Relaxed structures from a DFT study of the reaction BH3(g) + H* → BH2* + H2(g) (exchange with a surface group; the two bonds swap partners) at a surface Si atom on H-covered Si(001)-2×1, with one C atom just under the site

They can include metastable forms and reference structures, such as a clean host or a free molecule. Learned potentials proposed many of the starting structures, and made any amorphous part.

A slab (BCH51Si111), relaxed in r2SCAN+rVV10 with the first 64 atoms held:
164
Lattice="15.3748 0 0 0 15.3748 0 0 0 27.5" pbc="T T F"
H 1.922 0.789 6
H 5.766 0.789 6
H 9.609 0.789 6
H 13.453 0.789 6
H 1.922 3.055 6
H 5.766 3.055 6
H 9.609 3.055 6
H 13.453 3.055 6
H 1.922 4.633 6
H 5.766 4.633 6
H 9.609 4.633 6
H 13.453 4.633 6
H 1.922 6.899 6
H 5.766 6.899 6
H 9.609 6.899 6
H 13.453 6.899 6
H 1.922 8.476 6
H 5.766 8.476 6
H 9.609 8.476 6
H 13.453 8.476 6
H 1.922 10.742 6
H 5.766 10.742 6
H 9.609 10.742 6
H 13.453 10.742 6
H 1.922 12.32 6
H 5.766 12.32 6
H 9.609 12.32 6
H 13.453 12.32 6
H 1.922 14.586 6
H 5.766 14.586 6
H 9.609 14.586 6
H 13.453 14.586 6
Si 1.922 1.922 6.968
Si 5.766 1.922 6.968
Si 9.609 1.922 6.968
Si 13.453 1.922 6.968
Si 1.922 5.766 6.968
Si 5.766 5.766 6.968
Si 9.609 5.766 6.968
Si 13.453 5.766 6.968
Si 1.922 9.609 6.968
Si 5.766 9.609 6.968
Si 9.609 9.609 6.968
Si 13.453 9.609 6.968
Si 1.922 13.453 6.968
Si 5.766 13.453 6.968
Si 9.609 13.453 6.968
Si 13.453 13.453 6.968
Si 0 1.922 8.327
Si 3.844 1.922 8.327
Si 7.687 1.922 8.327
Si 11.531 1.922 8.327
Si 0 5.766 8.327
Si 3.844 5.766 8.327
Si 7.687 5.766 8.327
Si 11.531 5.766 8.327
Si 0 9.609 8.327
Si 3.844 9.609 8.327
Si 7.687 9.609 8.327
Si 11.531 9.609 8.327
Si 0 13.453 8.327
Si 3.844 13.453 8.327
Si 7.687 13.453 8.327
Si 11.531 13.453 8.327
Si 11.56 0 9.689
Si 15.328 0.001 9.69
Si 7.656 3.835 9.664
Si 15.358 3.846 9.686
Si 3.9 3.856 9.694
Si 11.561 3.855 9.692
Si 3.901 7.674 9.695
Si 7.656 7.696 9.666
Si 11.564 7.676 9.692
Si 15.359 7.685 9.687
Si 3.863 11.534 9.678
Si 7.646 11.534 9.678
Si 11.561 11.532 9.687
Si 15.329 11.529 9.691
Si 3.863 15.372 9.678
Si 7.647 15.372 9.678
Si 1.912 -0.001 10.958
Si 1.945 3.85 10.962
Si 9.587 3.859 10.953
Si 1.946 7.679 10.964
Si 9.59 7.675 10.95
Si 1.912 11.528 10.959
Si 9.599 11.545 10.95
Si 9.597 15.368 10.953
Si 13.439 0.008 11.147
Si 13.463 3.841 11.118
Si 5.808 3.866 11.138
Si 5.808 7.66 11.142
Si 13.464 7.689 11.12
Si 5.752 11.54 11.108
Si 13.439 11.523 11.147
Si 5.753 15.363 11.107
Si 9.585 1.925 12.245
Si 9.596 9.612 12.238
Si 1.916 1.923 12.271
Si 2.034 5.763 12.29
Si 9.452 5.768 12.3
Si 1.92 9.605 12.275
Si 1.908 13.451 12.273
Si 9.591 13.455 12.284
Si 5.743 1.913 12.482
Si 13.481 5.764 12.503
Si 5.739 9.615 12.485
Si 5.753 13.452 12.521
Si 13.434 13.453 12.546
Si 13.433 1.943 12.551
Si 6.088 5.759 12.59
Si 13.435 9.589 12.552
C 7.892 5.767 13.5
Si 7.752 2.025 13.708
Si 0.167 5.763 13.749
Si 11.398 5.765 13.684
Si 7.759 9.543 13.693
Si 0.111 1.935 13.777
Si 3.737 1.919 13.752
Si 11.367 1.956 13.77
Si 3.915 5.764 13.78
Si 0.112 9.595 13.776
Si 3.737 9.605 13.762
Si 11.369 9.576 13.771
Si 0.101 13.451 13.775
Si 3.724 13.45 13.761
Si 7.775 13.459 13.777
Si 11.395 13.454 13.788
Si 8.267 4.187 14.616
Si 8.218 7.368 14.561
Si 10.662 3.919 14.902
Si 10.64 7.609 14.884
Si 0.718 0.004 14.986
Si 3.128 0.002 14.979
Si 10.772 0.026 14.985
Si 8.365 0.079 14.974
Si 0.773 3.855 14.983
Si 3.188 3.853 14.977
Si 0.768 7.673 14.98
Si 3.181 7.67 14.983
Si 0.718 11.524 14.987
Si 3.128 11.526 14.983
Si 8.369 11.47 14.979
Si 10.776 11.509 14.987
H 6.255 7.184 15.168
H 7.62 4.378 15.944
H 8.064 7.136 16.191
H 11.03 3.941 16.348
B 6.786 7.363 16.255
H 10.975 7.592 16.341
H 0.191 0.005 16.383
H 3.667 0.003 16.371
H 11.294 0.038 16.384
H 7.831 0.069 16.369
H 3.708 3.805 16.376
H 0.249 3.869 16.381
H 0.24 7.657 16.377
H 3.683 7.715 16.386
H 0.188 11.524 16.383
H 3.666 11.531 16.375
H 7.827 11.463 16.369
H 11.299 11.498 16.385
H 6.67 8.492 16.636
H 6.535 6.446 16.985

A slab (BCH49Si111), relaxed in r2SCAN+rVV10 with the first 64 atoms held:
162
Lattice="15.3748 0 0 0 15.3748 0 0 0 27.5" pbc="T T F"
H 1.922 0.789 6
H 5.766 0.789 6
H 9.609 0.789 6
H 13.453 0.789 6
H 1.922 3.055 6
H 5.766 3.055 6
H 9.609 3.055 6
H 13.453 3.055 6
H 1.922 4.633 6
H 5.766 4.633 6
H 9.609 4.633 6
H 13.453 4.633 6
H 1.922 6.899 6
H 5.766 6.899 6
H 9.609 6.899 6
H 13.453 6.899 6
H 1.922 8.476 6
H 5.766 8.476 6
H 9.609 8.476 6
H 13.453 8.476 6
H 1.922 10.742 6
H 5.766 10.742 6
H 9.609 10.742 6
H 13.453 10.742 6
H 1.922 12.32 6
H 5.766 12.32 6
H 9.609 12.32 6
H 13.453 12.32 6
H 1.922 14.586 6
H 5.766 14.586 6
H 9.609 14.586 6
H 13.453 14.586 6
Si 1.922 1.922 6.968
Si 5.766 1.922 6.968
Si 9.609 1.922 6.968
Si 13.453 1.922 6.968
Si 1.922 5.766 6.968
Si 5.766 5.766 6.968
Si 9.609 5.766 6.968
Si 13.453 5.766 6.968
Si 1.922 9.609 6.968
Si 5.766 9.609 6.968
Si 9.609 9.609 6.968
Si 13.453 9.609 6.968
Si 1.922 13.453 6.968
Si 5.766 13.453 6.968
Si 9.609 13.453 6.968
Si 13.453 13.453 6.968
Si 0 1.922 8.327
Si 3.844 1.922 8.327
Si 7.687 1.922 8.327
Si 11.531 1.922 8.327
Si 0 5.766 8.327
Si 3.844 5.766 8.327
Si 7.687 5.766 8.327
Si 11.531 5.766 8.327
Si 0 9.609 8.327
Si 3.844 9.609 8.327
Si 7.687 9.609 8.327
Si 11.531 9.609 8.327
Si 0 13.453 8.327
Si 3.844 13.453 8.327
Si 7.687 13.453 8.327
Si 11.531 13.453 8.327
Si 3.862 -0.001 9.675
Si 11.567 0.001 9.683
Si 15.332 0.002 9.688
Si 7.659 3.834 9.661
Si 15.37 3.845 9.683
Si 3.906 3.857 9.693
Si 11.578 3.85 9.68
Si 3.908 7.677 9.702
Si 7.657 7.697 9.669
Si 11.557 7.682 9.698
Si 15.36 7.685 9.688
Si 3.853 11.537 9.674
Si 7.643 11.533 9.681
Si 11.534 11.523 9.705
Si 15.32 11.53 9.69
Si 7.647 15.372 9.675
Si 9.605 3.835 10.926
Si 9.605 15.357 10.94
Si 1.914 0.002 10.958
Si 1.954 3.854 10.964
Si 1.948 7.682 10.965
Si 9.583 7.674 10.967
Si 1.903 11.532 10.956
Si 9.569 11.498 10.996
Si 13.445 0.006 11.142
Si 13.476 3.834 11.107
Si 5.813 3.876 11.138
Si 13.462 7.692 11.12
Si 13.428 11.522 11.146
Si 5.743 11.555 11.097
Si 5.751 15.372 11.101
Si 5.819 7.676 11.156
Si 9.598 1.912 12.233
Si 1.923 1.926 12.27
Si 9.476 5.736 12.263
Si 2.05 5.767 12.293
Si 1.906 9.611 12.271
Si 9.523 9.564 12.336
Si 1.908 13.454 12.272
Si 9.595 13.451 12.274
Si 5.744 1.921 12.478
Si 13.445 1.94 12.544
Si 13.501 5.755 12.485
Si 5.734 9.649 12.484
Si 5.749 13.467 12.514
Si 13.437 13.454 12.541
Si 6.106 5.766 12.595
Si 13.42 9.592 12.557
C 7.93 5.718 13.457
Si 7.761 2.023 13.69
Si 11.424 5.734 13.652
Si 0.176 5.762 13.742
Si 3.726 9.616 13.749
Si 0.118 1.936 13.775
Si 3.741 1.923 13.754
Si 11.381 1.944 13.758
Si 3.929 5.773 13.793
Si 0.1 9.599 13.775
Si 7.665 9.636 13.832
Si 11.357 9.573 13.791
Si 0.1 13.454 13.773
Si 3.723 13.454 13.761
Si 7.778 13.53 13.756
Si 11.399 13.454 13.779
Si 8.288 4.161 14.598
Si 8.345 7.153 14.658
Si 10.683 3.903 14.891
Si 10.711 7.568 14.887
Si 0.72 0.006 14.985
Si 3.129 0.005 14.979
Si 10.782 0.024 14.981
Si 8.376 0.113 14.972
Si 0.777 3.857 14.981
Si 3.192 3.857 14.978
Si 0.761 7.675 14.973
Si 3.173 7.684 14.978
Si 0.714 11.528 14.987
Si 3.123 11.529 14.98
Si 10.772 11.525 14.995
Si 8.366 11.592 14.98
H 5.937 8.18 15.398
B 7.12 8.328 15.512
H 7.627 4.392 15.919
H 11.055 3.936 16.336
H 11.055 7.522 16.338
H 0.191 0.01 16.381
H 3.668 0.004 16.371
H 11.308 0.039 16.379
H 7.831 0.094 16.362
H 3.707 3.801 16.379
H 0.252 3.873 16.379
H 0.232 7.653 16.37
H 3.655 7.736 16.388
H 7.571 8.941 16.437
H 0.183 11.53 16.382
H 3.663 11.529 16.372
H 11.297 11.531 16.392
H 7.831 11.608 16.371

A slab (BCH51Si111), relaxed in r2SCAN+rVV10 with the first 64 atoms held:
164
Lattice="15.3748 0 0 0 15.3748 0 0 0 25" pbc="T T F"
H 1.922 0.789 6
H 5.766 0.789 6
H 9.609 0.789 6
H 13.453 0.789 6
H 1.922 3.055 6
H 5.766 3.055 6
H 9.609 3.055 6
H 13.453 3.055 6
H 1.922 4.633 6
H 5.766 4.633 6
H 9.609 4.633 6
H 13.453 4.633 6
H 1.922 6.899 6
H 5.766 6.899 6
H 9.609 6.899 6
H 13.453 6.899 6
H 1.922 8.476 6
H 5.766 8.476 6
H 9.609 8.476 6
H 13.453 8.476 6
H 1.922 10.742 6
H 5.766 10.742 6
H 9.609 10.742 6
H 13.453 10.742 6
H 1.922 12.32 6
H 5.766 12.32 6
H 9.609 12.32 6
H 13.453 12.32 6
H 1.922 14.586 6
H 5.766 14.586 6
H 9.609 14.586 6
H 13.453 14.586 6
Si 1.922 1.922 6.968
Si 5.766 1.922 6.968
Si 9.609 1.922 6.968
Si 13.453 1.922 6.968
Si 1.922 5.766 6.968
Si 5.766 5.766 6.968
Si 9.609 5.766 6.968
Si 13.453 5.766 6.968
Si 1.922 9.609 6.968
Si 5.766 9.609 6.968
Si 9.609 9.609 6.968
Si 13.453 9.609 6.968
Si 1.922 13.453 6.968
Si 5.766 13.453 6.968
Si 9.609 13.453 6.968
Si 13.453 13.453 6.968
Si 0 1.922 8.327
Si 3.844 1.922 8.327
Si 7.687 1.922 8.327
Si 11.531 1.922 8.327
Si 0 5.766 8.327
Si 3.844 5.766 8.327
Si 7.687 5.766 8.327
Si 11.531 5.766 8.327
Si 0 9.609 8.327
Si 3.844 9.609 8.327
Si 7.687 9.609 8.327
Si 11.531 9.609 8.327
Si 0 13.453 8.327
Si 3.844 13.453 8.327
Si 7.687 13.453 8.327
Si 11.531 13.453 8.327
Si 11.56 0 9.689
Si 15.328 0.001 9.69
Si 7.656 3.835 9.664
Si 15.358 3.846 9.686
Si 3.9 3.856 9.694
Si 11.561 3.855 9.692
Si 3.901 7.675 9.695
Si 7.656 7.696 9.666
Si 11.564 7.677 9.692
Si 15.359 7.685 9.687
Si 3.863 11.534 9.678
Si 7.646 11.534 9.678
Si 11.561 11.532 9.687
Si 15.329 11.529 9.691
Si 3.863 15.372 9.678
Si 7.647 15.372 9.678
Si 1.912 -0.001 10.958
Si 1.944 3.85 10.962
Si 9.587 3.859 10.953
Si 1.946 7.679 10.965
Si 9.59 7.675 10.95
Si 1.912 11.528 10.959
Si 9.598 11.545 10.95
Si 9.597 15.368 10.953
Si 13.439 0.008 11.147
Si 13.462 3.841 11.118
Si 5.808 3.866 11.138
Si 5.808 7.66 11.142
Si 13.464 7.689 11.12
Si 5.752 11.54 11.108
Si 13.439 11.523 11.147
Si 5.753 15.363 11.107
Si 9.584 1.925 12.245
Si 9.595 9.612 12.238
Si 1.916 1.923 12.271
Si 2.034 5.763 12.29
Si 9.452 5.768 12.3
Si 1.92 9.605 12.275
Si 1.908 13.451 12.273
Si 9.591 13.455 12.284
Si 5.743 1.913 12.482
Si 13.481 5.764 12.503
Si 5.739 9.615 12.485
Si 5.753 13.452 12.521
Si 13.434 13.453 12.546
Si 13.433 1.943 12.551
Si 6.088 5.759 12.59
Si 13.435 9.589 12.552
C 7.892 5.767 13.501
Si 7.752 2.025 13.708
Si 0.167 5.763 13.749
Si 11.399 5.765 13.683
Si 7.759 9.543 13.693
Si 0.111 1.935 13.777
Si 3.736 1.919 13.752
Si 11.367 1.956 13.77
Si 3.915 5.764 13.78
Si 0.111 9.595 13.776
Si 3.736 9.605 13.762
Si 11.369 9.576 13.771
Si 0.101 13.451 13.775
Si 3.724 13.45 13.761
Si 7.774 13.459 13.778
Si 11.394 13.454 13.788
Si 8.267 4.187 14.616
Si 8.218 7.367 14.561
Si 10.663 3.919 14.902
Si 10.64 7.609 14.884
Si 0.718 0.004 14.986
Si 3.128 0.002 14.979
Si 10.772 0.025 14.985
Si 8.364 0.079 14.974
Si 0.773 3.855 14.983
Si 3.188 3.853 14.977
Si 0.768 7.673 14.98
Si 3.181 7.67 14.983
Si 0.718 11.524 14.987
Si 3.128 11.526 14.983
Si 8.369 11.47 14.979
Si 10.776 11.508 14.987
H 6.255 7.179 15.169
H 7.62 4.379 15.945
H 8.065 7.138 16.192
H 11.031 3.941 16.348
B 6.785 7.363 16.255
H 10.975 7.593 16.34
H 0.19 0.005 16.383
H 3.667 0.003 16.371
H 11.294 0.038 16.384
H 7.831 0.068 16.369
H 3.708 3.804 16.376
H 0.249 3.869 16.381
H 0.241 7.657 16.377
H 3.683 7.715 16.386
H 0.188 11.524 16.383
H 3.666 11.531 16.375
H 7.827 11.464 16.369
H 11.299 11.498 16.385
H 6.665 8.493 16.632
H 6.537 6.448 16.988

A slab (BCH51Si111), relaxed in r2SCAN+rVV10 with the first 64 atoms held:
164
Lattice="15.3748 0 0 0 15.3748 0 0 0 25" pbc="T T F"
H 1.922 0.789 6
H 5.766 0.789 6
H 9.609 0.789 6
H 13.453 0.789 6
H 1.922 3.055 6
H 5.766 3.055 6
H 9.609 3.055 6
H 13.453 3.055 6
H 1.922 4.633 6
H 5.766 4.633 6
H 9.609 4.633 6
H 13.453 4.633 6
H 1.922 6.899 6
H 5.766 6.899 6
H 9.609 6.899 6
H 13.453 6.899 6
H 1.922 8.476 6
H 5.766 8.476 6
H 9.609 8.476 6
H 13.453 8.476 6
H 1.922 10.742 6
H 5.766 10.742 6
H 9.609 10.742 6
H 13.453 10.742 6
H 1.922 12.32 6
H 5.766 12.32 6
H 9.609 12.32 6
H 13.453 12.32 6
H 1.922 14.586 6
H 5.766 14.586 6
H 9.609 14.586 6
H 13.453 14.586 6
Si 1.922 1.922 6.968
Si 5.766 1.922 6.968
Si 9.609 1.922 6.968
Si 13.453 1.922 6.968
Si 1.922 5.766 6.968
Si 5.766 5.766 6.968
Si 9.609 5.766 6.968
Si 13.453 5.766 6.968
Si 1.922 9.609 6.968
Si 5.766 9.609 6.968
Si 9.609 9.609 6.968
Si 13.453 9.609 6.968
Si 1.922 13.453 6.968
Si 5.766 13.453 6.968
Si 9.609 13.453 6.968
Si 13.453 13.453 6.968
Si 0 1.922 8.327
Si 3.844 1.922 8.327
Si 7.687 1.922 8.327
Si 11.531 1.922 8.327
Si 0 5.766 8.327
Si 3.844 5.766 8.327
Si 7.687 5.766 8.327
Si 11.531 5.766 8.327
Si 0 9.609 8.327
Si 3.844 9.609 8.327
Si 7.687 9.609 8.327
Si 11.531 9.609 8.327
Si 0 13.453 8.327
Si 3.844 13.453 8.327
Si 7.687 13.453 8.327
Si 11.531 13.453 8.327
Si 11.56 0 9.689
Si 15.329 0.001 9.69
Si 7.656 3.835 9.664
Si 15.358 3.846 9.686
Si 3.9 3.856 9.694
Si 11.561 3.855 9.692
Si 3.901 7.674 9.695
Si 7.656 7.696 9.666
Si 11.564 7.676 9.691
Si 15.359 7.685 9.687
Si 3.863 11.534 9.678
Si 7.646 11.534 9.678
Si 11.561 11.532 9.687
Si 15.329 11.529 9.691
Si 3.863 15.372 9.678
Si 7.647 15.372 9.678
Si 9.591 7.674 10.95
Si 9.598 11.545 10.95
Si 1.912 -0.001 10.958
Si 1.945 3.85 10.962
Si 9.587 3.858 10.953
Si 1.946 7.679 10.964
Si 1.912 11.528 10.959
Si 9.597 15.368 10.953
Si 13.439 0.008 11.147
Si 13.463 3.841 11.118
Si 5.808 3.866 11.139
Si 5.808 7.66 11.142
Si 13.464 7.689 11.12
Si 5.752 11.54 11.108
Si 13.439 11.523 11.147
Si 5.753 15.364 11.107
Si 9.585 1.924 12.245
Si 9.596 9.611 12.237
Si 1.916 1.923 12.271
Si 2.034 5.763 12.291
Si 9.453 5.768 12.3
Si 1.919 9.605 12.274
Si 1.908 13.451 12.273
Si 9.591 13.455 12.284
Si 5.743 1.914 12.482
Si 13.482 5.763 12.503
Si 5.738 9.615 12.485
Si 5.752 13.452 12.521
Si 13.434 13.453 12.546
Si 13.434 1.942 12.551
Si 6.088 5.76 12.591
Si 13.434 9.589 12.552
C 7.894 5.768 13.501
Si 7.752 2.024 13.707
Si 0.167 5.763 13.749
Si 11.399 5.764 13.683
Si 7.759 9.542 13.692
Si 0.112 1.935 13.777
Si 3.737 1.919 13.752
Si 11.368 1.955 13.769
Si 3.914 5.764 13.781
Si 0.111 9.595 13.775
Si 3.736 9.605 13.762
Si 11.369 9.575 13.771
Si 0.1 13.451 13.775
Si 3.724 13.45 13.761
Si 7.774 13.459 13.777
Si 11.394 13.454 13.788
Si 8.267 4.186 14.615
Si 8.218 7.366 14.563
Si 10.663 3.918 14.901
Si 10.641 7.609 14.884
Si 0.718 0.004 14.986
Si 3.128 0.002 14.979
Si 10.772 0.025 14.985
Si 8.364 0.079 14.974
Si 0.773 3.855 14.983
Si 3.188 3.853 14.978
Si 0.767 7.673 14.98
Si 3.18 7.67 14.983
Si 0.718 11.524 14.987
Si 3.128 11.526 14.983
Si 8.368 11.469 14.978
Si 10.775 11.508 14.987
H 6.258 7.189 15.166
H 7.62 4.378 15.943
H 8.065 7.122 16.192
H 11.032 3.94 16.347
B 6.788 7.361 16.255
H 10.975 7.591 16.341
H 0.191 0.005 16.383
H 3.667 0.003 16.371
H 11.293 0.037 16.384
H 7.831 0.069 16.368
H 3.708 3.805 16.376
H 0.249 3.869 16.381
H 0.239 7.657 16.376
H 3.681 7.716 16.386
H 0.188 11.523 16.383
H 3.666 11.531 16.376
H 7.825 11.461 16.368
H 11.297 11.497 16.385
H 6.681 8.489 16.642
H 6.53 6.441 16.977

A slab (BCH51Si111), relaxed in r2SCAN+rVV10 with the first 64 atoms held:
164
Lattice="15.3748 0 0 0 15.3748 0 0 0 25" pbc="T T F"
H 1.922 0.789 6
H 5.766 0.789 6
H 9.609 0.789 6
H 13.453 0.789 6
H 1.922 3.055 6
H 5.766 3.055 6
H 9.609 3.055 6
H 13.453 3.055 6
H 1.922 4.633 6
H 5.766 4.633 6
H 9.609 4.633 6
H 13.453 4.633 6
H 1.922 6.899 6
H 5.766 6.899 6
H 9.609 6.899 6
H 13.453 6.899 6
H 1.922 8.476 6
H 5.766 8.476 6
H 9.609 8.476 6
H 13.453 8.476 6
H 1.922 10.742 6
H 5.766 10.742 6
H 9.609 10.742 6
H 13.453 10.742 6
H 1.922 12.32 6
H 5.766 12.32 6
H 9.609 12.32 6
H 13.453 12.32 6
H 1.922 14.586 6
H 5.766 14.586 6
H 9.609 14.586 6
H 13.453 14.586 6
Si 1.922 1.922 6.968
Si 5.766 1.922 6.968
Si 9.609 1.922 6.968
Si 13.453 1.922 6.968
Si 1.922 5.766 6.968
Si 5.766 5.766 6.968
Si 9.609 5.766 6.968
Si 13.453 5.766 6.968
Si 1.922 9.609 6.968
Si 5.766 9.609 6.968
Si 9.609 9.609 6.968
Si 13.453 9.609 6.968
Si 1.922 13.453 6.968
Si 5.766 13.453 6.968
Si 9.609 13.453 6.968
Si 13.453 13.453 6.968
Si 0 1.922 8.327
Si 3.844 1.922 8.327
Si 7.687 1.922 8.327
Si 11.531 1.922 8.327
Si 0 5.766 8.327
Si 3.844 5.766 8.327
Si 7.687 5.766 8.327
Si 11.531 5.766 8.327
Si 0 9.609 8.327
Si 3.844 9.609 8.327
Si 7.687 9.609 8.327
Si 11.531 9.609 8.327
Si 0 13.453 8.327
Si 3.844 13.453 8.327
Si 7.687 13.453 8.327
Si 11.531 13.453 8.327
Si 11.56 0 9.689
Si 15.329 0.001 9.69
Si 7.656 3.835 9.664
Si 15.358 3.846 9.686
Si 3.9 3.856 9.694
Si 11.561 3.855 9.692
Si 3.901 7.675 9.695
Si 7.656 7.696 9.666
Si 11.564 7.676 9.692
Si 15.359 7.685 9.687
Si 3.863 11.534 9.678
Si 7.646 11.534 9.678
Si 11.561 11.532 9.687
Si 15.329 11.529 9.691
Si 3.863 15.372 9.678
Si 7.647 15.372 9.678
Si 1.912 -0.001 10.958
Si 1.945 3.85 10.962
Si 9.587 3.859 10.953
Si 1.946 7.679 10.964
Si 9.59 7.675 10.95
Si 1.912 11.528 10.959
Si 9.598 11.545 10.95
Si 9.597 15.368 10.953
Si 13.439 0.008 11.147
Si 13.463 3.841 11.118
Si 5.808 3.866 11.138
Si 5.809 7.66 11.142
Si 13.464 7.689 11.12
Si 5.752 11.54 11.108
Si 13.439 11.523 11.147
Si 5.753 15.363 11.107
Si 9.585 1.925 12.245
Si 9.595 9.612 12.238
Si 1.916 1.923 12.271
Si 2.034 5.763 12.291
Si 9.452 5.768 12.3
Si 1.92 9.605 12.274
Si 1.908 13.451 12.273
Si 9.591 13.455 12.284
Si 5.743 1.913 12.482
Si 13.482 5.764 12.503
Si 5.739 9.615 12.485
Si 5.753 13.452 12.521
Si 13.434 13.453 12.546
Si 13.433 1.943 12.551
Si 6.088 5.759 12.59
Si 13.435 9.589 12.552
C 7.893 5.767 13.5
Si 7.752 2.024 13.708
Si 0.167 5.763 13.749
Si 11.399 5.765 13.683
Si 7.759 9.543 13.693
Si 0.111 1.935 13.777
Si 3.737 1.919 13.752
Si 11.367 1.956 13.77
Si 3.915 5.764 13.781
Si 0.111 9.595 13.776
Si 3.736 9.605 13.762
Si 11.369 9.576 13.771
Si 0.101 13.451 13.775
Si 3.724 13.45 13.761
Si 7.775 13.459 13.777
Si 11.394 13.454 13.788
Si 8.266 4.187 14.616
Si 8.218 7.367 14.561
Si 10.663 3.919 14.901
Si 10.64 7.609 14.884
Si 0.718 0.004 14.986
Si 3.128 0.002 14.979
Si 10.772 0.025 14.985
Si 8.365 0.079 14.974
Si 0.773 3.855 14.983
Si 3.188 3.853 14.977
Si 0.768 7.673 14.98
Si 3.181 7.67 14.983
Si 0.718 11.524 14.987
Si 3.128 11.526 14.983
Si 8.369 11.47 14.979
Si 10.776 11.508 14.986
H 6.261 7.18 15.17
H 7.62 4.378 15.944
H 8.069 7.137 16.193
H 11.03 3.941 16.348
B 6.79 7.361 16.258
H 10.974 7.593 16.34
H 0.191 0.005 16.383
H 3.667 0.003 16.371
H 11.294 0.038 16.384
H 7.831 0.068 16.369
H 3.708 3.805 16.376
H 0.249 3.869 16.381
H 0.241 7.657 16.377
H 3.683 7.715 16.386
H 0.188 11.524 16.383
H 3.666 11.531 16.375
H 7.827 11.464 16.369
H 11.298 11.498 16.385
H 6.671 8.491 16.637
H 6.539 6.445 16.987

A slab (BCH51Si111), relaxed in r2SCAN+rVV10 with the first 64 atoms held:
164
Lattice="15.3748 0 0 0 15.3748 0 0 0 25" pbc="T T F"
H 1.922 0.789 6
H 5.766 0.789 6
H 9.609 0.789 6
H 13.453 0.789 6
H 1.922 3.055 6
H 5.766 3.055 6
H 9.609 3.055 6
H 13.453 3.055 6
H 1.922 4.633 6
H 5.766 4.633 6
H 9.609 4.633 6
H 13.453 4.633 6
H 1.922 6.899 6
H 5.766 6.899 6
H 9.609 6.899 6
H 13.453 6.899 6
H 1.922 8.476 6
H 5.766 8.476 6
H 9.609 8.476 6
H 13.453 8.476 6
H 1.922 10.742 6
H 5.766 10.742 6
H 9.609 10.742 6
H 13.453 10.742 6
H 1.922 12.32 6
H 5.766 12.32 6
H 9.609 12.32 6
H 13.453 12.32 6
H 1.922 14.586 6
H 5.766 14.586 6
H 9.609 14.586 6
H 13.453 14.586 6
Si 1.922 1.922 6.968
Si 5.766 1.922 6.968
Si 9.609 1.922 6.968
Si 13.453 1.922 6.968
Si 1.922 5.766 6.968
Si 5.766 5.766 6.968
Si 9.609 5.766 6.968
Si 13.453 5.766 6.968
Si 1.922 9.609 6.968
Si 5.766 9.609 6.968
Si 9.609 9.609 6.968
Si 13.453 9.609 6.968
Si 1.922 13.453 6.968
Si 5.766 13.453 6.968
Si 9.609 13.453 6.968
Si 13.453 13.453 6.968
Si 0 1.922 8.327
Si 3.844 1.922 8.327
Si 7.687 1.922 8.327
Si 11.531 1.922 8.327
Si 0 5.766 8.327
Si 3.844 5.766 8.327
Si 7.687 5.766 8.327
Si 11.531 5.766 8.327
Si 0 9.609 8.327
Si 3.844 9.609 8.327
Si 7.687 9.609 8.327
Si 11.531 9.609 8.327
Si 0 13.453 8.327
Si 3.844 13.453 8.327
Si 7.687 13.453 8.327
Si 11.531 13.453 8.327
Si 11.558 0 9.69
Si 15.327 0.002 9.691
Si 7.658 3.836 9.665
Si 15.359 3.846 9.687
Si 3.9 3.856 9.693
Si 11.564 3.854 9.692
Si 3.901 7.675 9.694
Si 7.655 7.696 9.664
Si 11.563 7.677 9.692
Si 15.36 7.685 9.687
Si 3.864 11.533 9.678
Si 7.648 11.533 9.678
Si 11.559 11.531 9.69
Si 15.329 11.53 9.69
Si 3.863 15.372 9.678
Si 7.646 15.372 9.677
Si 9.588 7.676 10.949
Si 1.911 0 10.957
Si 1.946 3.851 10.963
Si 9.592 3.859 10.952
Si 1.947 7.679 10.963
Si 1.912 11.53 10.958
Si 9.597 11.539 10.957
Si 9.596 15.368 10.954
Si 13.438 0.009 11.148
Si 13.464 3.842 11.119
Si 5.807 3.865 11.137
Si 5.808 7.662 11.14
Si 13.464 7.686 11.118
Si 5.754 11.54 11.108
Si 13.44 11.524 11.147
Si 5.752 15.363 11.106
Si 9.583 1.926 12.247
Si 9.585 9.605 12.25
Si 1.915 1.924 12.271
Si 2.037 5.765 12.291
Si 9.444 5.769 12.295
Si 1.918 9.607 12.271
Si 1.907 13.453 12.273
Si 9.588 13.455 12.284
Si 5.743 1.913 12.48
Si 13.479 5.764 12.505
Si 5.746 9.616 12.484
Si 13.442 9.587 12.548
Si 5.753 13.452 12.52
Si 13.433 13.454 12.547
Si 13.431 1.945 12.554
Si 6.094 5.761 12.585
C 7.885 5.759 13.487
Si 7.75 2.02 13.709
Si 11.392 5.78 13.686
Si 7.754 9.509 13.716
Si 0.111 1.936 13.777
Si 3.737 1.919 13.75
Si 11.364 1.963 13.774
Si 0.17 5.765 13.751
Si 3.923 5.764 13.78
Si 0.115 9.595 13.779
Si 3.738 9.611 13.752
Si 11.381 9.593 13.769
Si 0.1 13.453 13.775
Si 3.724 13.453 13.76
Si 7.773 13.453 13.78
Si 11.391 13.458 13.786
Si 8.253 4.188 14.61
Si 8.236 7.323 14.605
Si 10.651 3.93 14.9
Si 10.617 7.646 14.887
Si 0.718 0.005 14.987
Si 3.127 0.003 14.979
Si 10.771 0.029 14.986
Si 8.363 0.074 14.974
Si 0.774 3.855 14.983
Si 3.189 3.853 14.975
Si 0.774 7.674 14.985
Si 3.19 7.676 14.975
Si 0.718 11.527 14.988
Si 3.128 11.528 14.98
Si 8.365 11.459 14.979
Si 10.774 11.517 14.992
H 7.596 4.396 15.934
H 7.612 7.123 15.945
H 11.018 3.954 16.348
H 11.334 7.133 16.28
H 0.19 0.006 16.383
H 3.667 0.003 16.37
H 11.292 0.036 16.385
H 7.83 0.067 16.369
H 3.709 3.804 16.374
H 0.253 3.871 16.382
H 0.253 7.659 16.384
H 3.709 7.725 16.374
H 0.19 11.524 16.385
H 3.668 11.529 16.371
H 7.834 11.465 16.374
H 11.299 11.51 16.387
H 10.06 8.786 16.489
B 10.883 8.074 17.051
H 11.878 8.688 17.306
H 10.336 7.391 17.869
